Relaxed structures from a DFT study of O2 adsorbed on bare anatase TiO2(101)

They can include metastable forms and reference structures, such as a clean host or a free molecule. Learned potentials proposed many of the starting structures, and made any amorphous part.

A slab (O98Ti48, net moment 2 μB), relaxed in r2SCAN+rVV10 with the first 36 atoms held:
146
Lattice="11.3252 0 0 0 10.2475 0 0 0 30" pbc="T T F"
O 3.773 1.525 5
O 7.548 1.525 5
O 11.323 1.525 5
O 1.885 6.649 5
O 5.661 6.649 5
O 9.436 6.649 5
O 1.886 3.627 5.66
O 5.661 3.627 5.66
O 9.436 3.627 5.66
O 3.773 8.751 5.66
O 7.548 8.751 5.66
O 11.323 8.751 5.66
Ti 3.774 3.12 5.878
Ti 7.549 3.12 5.878
Ti 11.324 3.12 5.878
Ti 1.886 8.243 5.878
Ti 5.661 8.243 5.878
Ti 9.436 8.243 5.878
Ti 3.773 0.345 6.408
Ti 7.548 0.345 6.408
Ti 11.323 0.345 6.408
O 3.773 5.083 6.402
O 7.548 5.083 6.402
O 11.323 5.083 6.402
Ti 1.885 5.469 6.408
Ti 5.66 5.469 6.408
Ti 9.435 5.469 6.408
O 1.886 10.207 6.402
O 5.661 10.207 6.402
O 9.436 10.207 6.402
O 3.773 2.171 7.378
O 7.549 2.171 7.378
O 11.324 2.171 7.378
O 1.886 7.295 7.378
O 5.661 7.295 7.378
O 9.436 7.295 7.378
O 1.886 5.039 8.453
O 5.66 5.039 8.451
O 9.436 5.039 8.451
O 3.773 10.164 8.451
O 7.548 10.164 8.45
O 11.323 10.164 8.451
Ti 3.773 1.669 9.321
Ti 7.548 1.669 9.321
Ti 11.324 1.669 9.321
Ti 1.886 6.789 9.322
Ti 5.661 6.792 9.322
Ti 9.436 6.792 9.322
O 1.886 2.069 9.371
O 5.661 2.069 9.37
O 9.436 2.069 9.37
O 3.773 7.192 9.371
O 7.548 7.192 9.37
O 11.324 7.192 9.371
O 3.773 3.564 9.945
O 7.548 3.564 9.944
O 11.324 3.564 9.945
O 1.886 8.688 9.941
O 5.661 8.688 9.941
O 9.436 8.688 9.941
Ti 1.886 3.949 9.996
Ti 5.661 3.95 9.991
Ti 9.436 3.95 9.991
Ti -0.001 9.073 9.989
Ti 3.773 9.073 9.989
Ti 7.548 9.074 9.989
O -0.001 0.608 10.845
O 3.772 0.608 10.845
O 7.548 0.608 10.843
O 1.886 5.729 10.846
O 5.661 5.731 10.844
O 9.436 5.731 10.844
O 1.886 3.521 11.968
O 5.659 3.526 11.96
O 9.438 3.526 11.96
O 3.773 8.65 11.957
O 7.548 8.649 11.957
O 11.324 8.65 11.957
Ti -0.001 0.186 12.811
Ti 3.772 0.186 12.811
Ti 7.548 0.185 12.811
Ti 1.886 5.302 12.815
Ti 5.661 5.308 12.814
Ti 9.436 5.308 12.814
O 1.886 0.572 12.864
O 5.66 0.572 12.86
O 9.437 0.572 12.86
O -0.001 5.693 12.86
O 3.773 5.693 12.86
O 7.548 5.694 12.86
O 3.773 2.063 13.445
O 7.548 2.066 13.432
O 11.324 2.063 13.445
O 1.886 7.188 13.433
O 5.661 7.189 13.433
O 9.436 7.189 13.433
Ti 1.886 2.464 13.502
Ti 5.661 2.466 13.484
Ti 9.436 2.466 13.484
Ti 0 7.587 13.479
Ti 3.772 7.587 13.479
Ti 7.548 7.59 13.481
O 0 9.342 14.348
O 3.772 9.342 14.348
O 7.548 9.343 14.348
O 1.886 4.219 14.357
O 5.66 4.221 14.352
O 9.436 4.221 14.352
O 5.67 1.971 15.43
O 9.427 1.971 15.43
O 0 7.091 15.426
O 3.772 7.091 15.426
O 7.548 7.091 15.429
O 1.886 1.965 15.452
Ti 1.886 3.795 16.402
Ti 5.66 3.799 16.396
Ti 9.437 3.799 16.396
O 3.773 4.19 16.393
O 7.548 4.189 16.392
O 11.324 4.189 16.393
Ti 3.774 8.927 16.381
Ti 7.549 8.919 16.392
Ti 11.323 8.927 16.381
O 1.886 9.317 16.392
O 5.663 9.311 16.381
O 9.434 9.311 16.381
Ti 5.665 1.022 16.928
Ti 9.432 1.021 16.928
Ti 0 6.149 16.929
Ti 3.772 6.149 16.929
Ti 7.548 6.145 16.93
Ti 1.886 1.02 16.968
O 3.783 0.519 17.142
O 11.314 0.519 17.142
O 7.548 0.512 17.16
O 1.886 5.645 17.157
O 5.66 5.642 17.154
O 9.437 5.642 17.154
O 1.886 2.635 17.819
O 5.66 2.622 17.803
O 9.437 2.622 17.803
O 7.548 7.746 17.803
O 3.773 7.753 17.798
O 11.324 7.753 17.798
O 1.887 0.074 19.381
O 1.882 9.171 19.742

A slab (O98Ti48, net moment 2 μB), relaxed in r2SCAN+rVV10 with the first 36 atoms held:
146
Lattice="11.3252 0 0 0 10.2475 0 0 0 30" pbc="T T F"
O 3.773 1.525 5
O 7.548 1.525 5
O 11.323 1.525 5
O 1.885 6.649 5
O 5.661 6.649 5
O 9.436 6.649 5
O 1.886 3.627 5.66
O 5.661 3.627 5.66
O 9.436 3.627 5.66
O 3.773 8.751 5.66
O 7.548 8.751 5.66
O 11.323 8.751 5.66
Ti 3.774 3.12 5.878
Ti 7.549 3.12 5.878
Ti 11.324 3.12 5.878
Ti 1.886 8.243 5.878
Ti 5.661 8.243 5.878
Ti 9.436 8.243 5.878
Ti 3.773 0.345 6.408
Ti 7.548 0.345 6.408
Ti 11.323 0.345 6.408
O 3.773 5.083 6.402
O 7.548 5.083 6.402
O 11.323 5.083 6.402
Ti 1.885 5.469 6.408
Ti 5.66 5.469 6.408
Ti 9.435 5.469 6.408
O 1.886 10.207 6.402
O 5.661 10.207 6.402
O 9.436 10.207 6.402
O 3.773 2.171 7.378
O 7.549 2.171 7.378
O 11.324 2.171 7.378
O 1.886 7.295 7.378
O 5.661 7.295 7.378
O 9.436 7.295 7.378
O 1.886 5.04 8.45
O 5.661 5.04 8.45
O 9.436 5.04 8.451
O 3.773 10.163 8.451
O 7.549 10.163 8.451
O 11.323 10.162 8.453
Ti 3.773 1.668 9.322
Ti 7.549 1.668 9.322
Ti 11.323 1.666 9.322
Ti 1.886 6.793 9.321
Ti 5.661 6.793 9.321
Ti 9.436 6.793 9.322
O 1.885 2.068 9.371
O 5.661 2.068 9.37
O 9.436 2.068 9.371
O 3.773 7.193 9.37
O 7.549 7.193 9.37
O 11.324 7.193 9.371
O 3.773 3.564 9.941
O 7.549 3.564 9.942
O 11.323 3.564 9.941
O 1.886 8.688 9.945
O 5.661 8.688 9.945
O 9.436 8.688 9.945
Ti 1.885 3.949 9.989
Ti 9.437 3.95 9.99
Ti 5.661 3.95 9.989
Ti 3.773 9.074 9.991
Ti 7.549 9.074 9.991
Ti 11.323 9.073 9.995
O 3.774 0.608 10.844
O 7.548 0.608 10.844
O 11.323 0.606 10.846
O 1.885 5.731 10.844
O 5.661 5.731 10.843
O 9.437 5.732 10.845
O 1.885 3.525 11.957
O 5.661 3.525 11.958
O 9.437 3.526 11.958
O 3.772 8.649 11.961
O 7.55 8.649 11.961
O 11.323 8.645 11.967
Ti 3.774 0.184 12.814
Ti 7.548 0.184 12.814
Ti 11.323 0.179 12.815
Ti 1.885 5.31 12.81
Ti 5.661 5.309 12.811
Ti 9.436 5.309 12.812
O 1.885 0.569 12.86
O 5.661 0.57 12.861
O 9.436 0.569 12.861
O 3.773 5.695 12.859
O 7.549 5.696 12.859
O 11.323 5.694 12.864
O 3.773 2.065 13.433
O 7.548 2.065 13.434
O 11.323 2.064 13.434
O 1.886 7.187 13.443
O 5.661 7.189 13.433
O 9.436 7.187 13.445
Ti 1.885 2.463 13.478
Ti 5.661 2.466 13.481
Ti 9.437 2.464 13.48
Ti 3.774 7.59 13.484
Ti 7.548 7.59 13.484
Ti 11.323 7.587 13.5
O 1.887 4.217 14.347
O 5.662 4.219 14.349
O 9.434 4.218 14.348
O 3.773 9.344 14.353
O 7.549 9.344 14.353
O 11.323 9.343 14.357
O 1.887 1.966 15.426
O 5.661 1.967 15.429
O 9.435 1.968 15.428
O 0.001 7.089 15.45
O 3.78 7.093 15.43
O 7.539 7.094 15.43
Ti 1.886 3.801 16.381
Ti 5.661 3.795 16.393
Ti 9.437 3.802 16.386
O -0.001 4.193 16.381
O 3.775 4.186 16.381
O 7.546 4.185 16.385
Ti 3.772 8.922 16.396
Ti 7.549 8.922 16.396
Ti 11.324 8.918 16.401
O 1.886 9.312 16.393
O 5.661 9.312 16.393
O 9.436 9.312 16.393
Ti 1.885 1.024 16.928
Ti 5.661 1.02 16.93
Ti 9.438 1.024 16.93
Ti 3.776 6.143 16.928
Ti 7.544 6.144 16.927
Ti 11.323 6.142 16.963
O 1.893 5.639 17.148
O 9.428 5.644 17.138
O 3.772 0.517 17.155
O 7.549 0.518 17.155
O 11.324 0.519 17.155
O 5.66 5.635 17.159
O 1.882 2.629 17.798
O 5.659 2.621 17.803
O 9.442 2.628 17.8
O 3.772 7.743 17.804
O 7.549 7.744 17.803
O -0.001 7.755 17.817
O 11.257 5.102 19.35
O 0.848 4.624 19.968

A slab (O98Ti48, net moment 2 μB), relaxed in r2SCAN+rVV10 with the first 36 atoms held:
146
Lattice="11.3252 0 0 0 10.2475 0 0 0 30" pbc="T T F"
O 3.773 1.525 5
O 7.548 1.525 5
O 11.323 1.525 5
O 1.885 6.649 5
O 5.661 6.649 5
O 9.436 6.649 5
O 1.886 3.627 5.66
O 5.661 3.627 5.66
O 9.436 3.627 5.66
O 3.773 8.751 5.66
O 7.548 8.751 5.66
O 11.323 8.751 5.66
Ti 3.774 3.12 5.878
Ti 7.549 3.12 5.878
Ti 11.324 3.12 5.878
Ti 1.886 8.243 5.878
Ti 5.661 8.243 5.878
Ti 9.436 8.243 5.878
Ti 3.773 0.345 6.408
Ti 7.548 0.345 6.408
Ti 11.323 0.345 6.408
O 3.773 5.083 6.402
O 7.548 5.083 6.402
O 11.323 5.083 6.402
Ti 1.885 5.469 6.408
Ti 5.66 5.469 6.408
Ti 9.435 5.469 6.408
O 1.886 10.207 6.402
O 5.661 10.207 6.402
O 9.436 10.207 6.402
O 3.773 2.171 7.378
O 7.549 2.171 7.378
O 11.324 2.171 7.378
O 1.886 7.295 7.378
O 5.661 7.295 7.378
O 9.436 7.295 7.378
O 1.886 5.039 8.453
O 5.66 5.039 8.451
O 9.436 5.04 8.451
O 3.773 10.164 8.451
O 7.548 10.164 8.45
O 11.323 10.164 8.451
Ti 3.773 1.669 9.321
Ti 7.548 1.669 9.321
Ti 11.324 1.669 9.321
Ti 1.886 6.79 9.322
Ti 5.661 6.792 9.322
Ti 9.436 6.792 9.322
O 1.886 2.069 9.371
O 5.661 2.069 9.37
O 9.436 2.069 9.371
O 3.773 7.192 9.371
O 7.548 7.192 9.37
O 11.324 7.192 9.371
O 3.773 3.564 9.945
O 7.548 3.564 9.944
O 11.324 3.564 9.945
O 1.886 8.688 9.941
O 5.661 8.688 9.942
O 9.436 8.688 9.942
Ti 1.886 3.949 9.996
Ti 5.661 3.951 9.991
Ti 9.436 3.951 9.991
Ti -0.001 9.073 9.99
Ti 3.773 9.073 9.989
Ti 7.548 9.074 9.989
O -0.001 0.608 10.845
O 3.772 0.608 10.844
O 7.548 0.608 10.843
O 1.886 5.73 10.846
O 5.661 5.731 10.844
O 9.436 5.731 10.844
O 1.885 3.522 11.967
O 5.659 3.526 11.96
O 9.438 3.526 11.961
O -0.001 8.649 11.958
O 3.772 8.649 11.957
O 7.548 8.65 11.958
Ti -0.001 0.186 12.812
Ti 3.773 0.186 12.81
Ti 7.548 0.185 12.812
Ti 1.886 5.303 12.816
Ti 5.661 5.308 12.814
Ti 9.436 5.308 12.814
O 1.886 0.571 12.864
O 5.661 0.572 12.86
O 9.436 0.572 12.859
O 3.773 5.693 12.86
O 7.549 5.694 12.861
O 11.324 5.693 12.861
O 3.773 2.063 13.443
O 7.548 2.066 13.433
O 11.324 2.063 13.444
O 1.886 7.188 13.435
O 5.661 7.189 13.433
O 9.436 7.189 13.434
Ti 1.886 2.464 13.5
Ti 5.661 2.466 13.484
Ti 9.436 2.466 13.484
Ti -0.001 7.588 13.48
Ti 3.772 7.588 13.479
Ti 7.549 7.59 13.482
O 3.775 9.341 14.347
O 7.549 9.343 14.349
O 11.321 9.342 14.348
O 1.886 4.219 14.357
O 5.661 4.221 14.353
O 9.437 4.221 14.353
O 1.887 1.966 15.449
O 5.668 1.97 15.43
O 9.427 1.971 15.43
O 3.775 7.09 15.426
O 7.548 7.091 15.43
O 11.323 7.091 15.428
Ti 1.886 3.795 16.401
Ti 5.66 3.798 16.396
Ti 9.437 3.799 16.396
O 3.774 4.189 16.393
O 7.548 4.188 16.393
O 11.324 4.188 16.394
Ti -0.001 8.925 16.386
Ti 3.773 8.925 16.381
Ti 7.548 8.919 16.393
O 1.886 9.317 16.379
O 5.662 9.31 16.382
O 9.434 9.309 16.385
Ti 5.664 1.02 16.927
Ti 9.432 1.02 16.928
Ti 0 6.148 16.93
Ti 3.772 6.148 16.929
Ti 7.548 6.144 16.93
Ti 1.884 1.018 16.962
O 3.781 0.516 17.146
O 11.316 0.52 17.14
O 7.548 0.512 17.159
O 1.886 5.643 17.155
O 5.66 5.641 17.156
O 9.437 5.641 17.155
O 1.887 2.631 17.818
O 5.659 2.62 17.804
O 9.437 2.62 17.804
O 7.547 7.745 17.804
O 0.005 7.752 17.8
O 3.767 7.753 17.798
O 1.834 10.208 19.342
O 2.779 9.828 19.984

A slab (O98Ti48, net moment 2 μB), relaxed in r2SCAN+rVV10 with the first 36 atoms held:
146
Lattice="11.3252 0 0 0 10.2475 0 0 0 30" pbc="T T F"
O 3.77 1.52 5
O 7.55 1.52 5
O 11.32 1.52 5
O 1.88 6.65 5
O 5.66 6.65 5
O 9.44 6.65 5
O 1.89 3.63 5.66
O 5.66 3.63 5.66
O 9.44 3.63 5.66
O 3.77 8.75 5.66
O 7.55 8.75 5.66
O 11.32 8.75 5.66
Ti 3.77 3.12 5.88
Ti 7.55 3.12 5.88
Ti 11.32 3.12 5.88
Ti 1.89 8.24 5.88
Ti 5.66 8.24 5.88
Ti 9.44 8.24 5.88
Ti 3.77 0.34 6.41
Ti 7.55 0.34 6.41
Ti 11.32 0.34 6.41
O 3.77 5.08 6.4
O 7.55 5.08 6.4
O 11.32 5.08 6.4
Ti 1.88 5.47 6.41
Ti 5.66 5.47 6.41
Ti 9.44 5.47 6.41
O 1.89 10.21 6.4
O 5.66 10.21 6.4
O 9.44 10.21 6.4
O 3.77 2.17 7.38
O 7.55 2.17 7.38
O 11.32 2.17 7.38
O 1.89 7.3 7.38
O 5.66 7.3 7.38
O 9.44 7.3 7.38
O 1.882 5.043 8.451
O 5.661 5.043 8.451
O 9.437 5.042 8.451
O 0 10.162 8.454
O 3.774 10.161 8.456
O 7.55 10.162 8.453
Ti 3.773 1.667 9.32
Ti 7.548 1.669 9.322
Ti 11.323 1.669 9.322
Ti 1.887 6.794 9.324
Ti 5.661 6.794 9.324
Ti 9.437 6.795 9.323
O 1.886 2.069 9.374
O 5.66 2.069 9.373
O 9.436 2.069 9.374
O 0 7.194 9.371
O 3.774 7.193 9.373
O 7.549 7.194 9.37
O 3.773 3.566 9.94
O 7.548 3.566 9.941
O 11.323 3.566 9.942
O 1.887 8.688 9.949
O 5.662 8.688 9.948
O 9.437 8.688 9.948
Ti 1.886 3.95 9.99
Ti 5.66 3.951 9.99
Ti 9.436 3.951 9.99
Ti 0 9.075 9.993
Ti 3.774 9.075 9.998
Ti 7.549 9.075 9.993
O 3.774 0.607 10.848
O 7.548 0.608 10.846
O 11.323 0.608 10.846
O 1.888 5.732 10.846
O 5.661 5.733 10.846
O 9.436 5.732 10.845
O 1.887 3.527 11.957
O 5.66 3.527 11.958
O 9.436 3.527 11.959
O 3.774 8.646 11.97
O 0.001 8.65 11.963
O 7.547 8.65 11.963
Ti 3.774 0.18 12.817
Ti 7.549 0.185 12.815
Ti 11.323 0.185 12.816
Ti 1.887 5.311 12.812
Ti 5.661 5.31 12.813
Ti 9.436 5.31 12.813
O 1.886 0.57 12.862
O 5.661 0.57 12.863
O 9.436 0.571 12.862
O -0.001 5.697 12.86
O 3.774 5.696 12.866
O 7.549 5.697 12.86
O 3.774 2.066 13.436
O 7.549 2.066 13.434
O 11.323 2.066 13.434
O 1.887 7.188 13.445
O 5.661 7.188 13.446
O 9.437 7.19 13.435
Ti 1.887 2.465 13.48
Ti 5.66 2.466 13.481
Ti 9.436 2.467 13.483
Ti 3.774 7.589 13.502
Ti 7.549 7.591 13.486
Ti 11.324 7.591 13.486
O 1.885 4.218 14.348
O 5.664 4.219 14.349
O 9.436 4.22 14.35
O -0.001 9.345 14.355
O 3.774 9.344 14.359
O 7.548 9.345 14.355
O 1.885 1.968 15.428
O 5.662 1.968 15.429
O 9.436 1.968 15.431
O 7.558 7.095 15.432
O 11.317 7.095 15.432
O 3.772 7.091 15.451
Ti 1.886 3.803 16.382
Ti 5.661 3.803 16.387
Ti 9.436 3.796 16.394
O 3.773 4.194 16.38
O 7.551 4.187 16.386
O 11.322 4.187 16.383
Ti 0 8.923 16.398
Ti 3.773 8.919 16.403
Ti 7.548 8.923 16.398
O 1.886 9.313 16.395
O 5.661 9.313 16.396
O 9.437 9.313 16.395
Ti 1.887 1.026 16.93
Ti 5.66 1.025 16.931
Ti 9.436 1.021 16.931
Ti 7.553 6.145 16.93
Ti 11.321 6.144 16.93
Ti 3.775 6.143 16.964
O 1.879 5.641 17.148
O 5.669 5.644 17.142
O 0 0.519 17.157
O 3.773 0.52 17.157
O 7.548 0.519 17.156
O 9.437 5.636 17.16
O 1.893 2.63 17.8
O 5.655 2.629 17.801
O 9.437 2.622 17.805
O 0.001 7.744 17.806
O 7.548 7.745 17.805
O 3.772 7.756 17.82
O 3.825 5.085 19.344
O 2.877 4.723 19.993
